Relaxed surfaces of SrBaO4 (P4/mmm)

Miller indices refer to the conventional cell with roughly a = 3.7 Å, c = 6.7 Å. A slab's termination, or an adsorbate's site, needn't be the most stable one. Unless it was free, the lattice is the bulk crystal's, which may come from another functional.

A (001) slab (2 Ba, 8 O and 2 Sr atoms), relaxed in r2SCAN with the first 6 atoms held:
12
Lattice="3.6928 0 0 0 3.6928 0 0 0 27.433" pbc="T T F"
O 0 0 11.28
Ba 1.846 1.846 12.024
O 0 0 12.768
O 1.846 1.846 14.665
Sr 0 0 15.407
O 1.846 1.846 16.148
O 1.846 1.846 7.88
Sr 0 0 8.704
O 1.846 1.846 9.379
O 0 0 18.009
Ba 1.846 1.846 18.763
O 0 0 19.503

A (110) slab (5 Ba, 20 O and 5 Sr atoms), relaxed in r2SCAN with the first 6 atoms held:
30
Lattice="5.2224 0 0 0 6.7652 0 0 0 26.2447" pbc="T T F"
Sr 0 0 13.122
O 2.611 0.741 13.122
O 0 2.639 13.122
Ba 2.611 3.383 13.122
O 0 4.126 13.122
O 2.611 6.024 13.122
O 0 2.635 7.81
Ba 2.611 3.383 7.835
O 0 4.13 7.81
Sr 0 0 8.135
O 2.611 0.743 8.14
O 2.611 6.022 8.14
O 2.611 2.64 10.461
Ba 0 3.383 10.464
O 2.611 4.125 10.461
Sr 2.611 0 10.573
O 0 0.741 10.572
O 0 6.024 10.572
Sr 2.611 0 15.672
O 0 0.741 15.673
O 0 6.024 15.673
O 2.611 2.64 15.784
Ba 0 3.383 15.781
O 2.611 4.125 15.784
Sr 0 0 18.11
O 2.611 0.743 18.105
O 2.611 6.022 18.105
O 0 2.635 18.434
Ba 2.611 3.383 18.41
O 0 4.13 18.434

A (111) slab (5 Ba, 20 O and 5 Sr atoms), relaxed in r2SCAN with the first 12 atoms held:
30
Lattice="5.2224 0 0 2.6112 7.2517 0 0 0 27.2969" pbc="T T F"
O 5.222 6.893 11.553
Ba 5.222 0.335 11.821
O 2.611 1.029 12.089
O 5.222 2.799 12.772
Sr 2.611 3.491 13.039
O 5.222 4.182 13.306
O 2.611 5.953 13.989
Ba 5.222 6.646 14.257
O 5.222 0.089 14.525
O 2.611 1.859 15.208
Sr 5.222 2.551 15.475
O 2.611 3.242 15.742
O 5.222 4.623 8.109
Sr 2.611 5.529 8.476
O 5.222 5.994 8.704
O 5.222 0.582 9.003
Ba 2.611 1.232 9.333
O 5.222 1.879 9.694
O 2.611 3.708 10.223
Sr 5.222 4.267 10.561
O 2.611 5.018 10.926
O 5.222 5.07 16.629
Ba 2.611 5.716 16.861
O 5.222 0.993 17.342
O 5.222 6.391 17.319
Sr 2.611 1.663 17.737
O 5.222 2.297 18.02
O 2.611 3.795 18.925
Ba 5.222 4.453 19.245
O 2.611 5.166 19.506
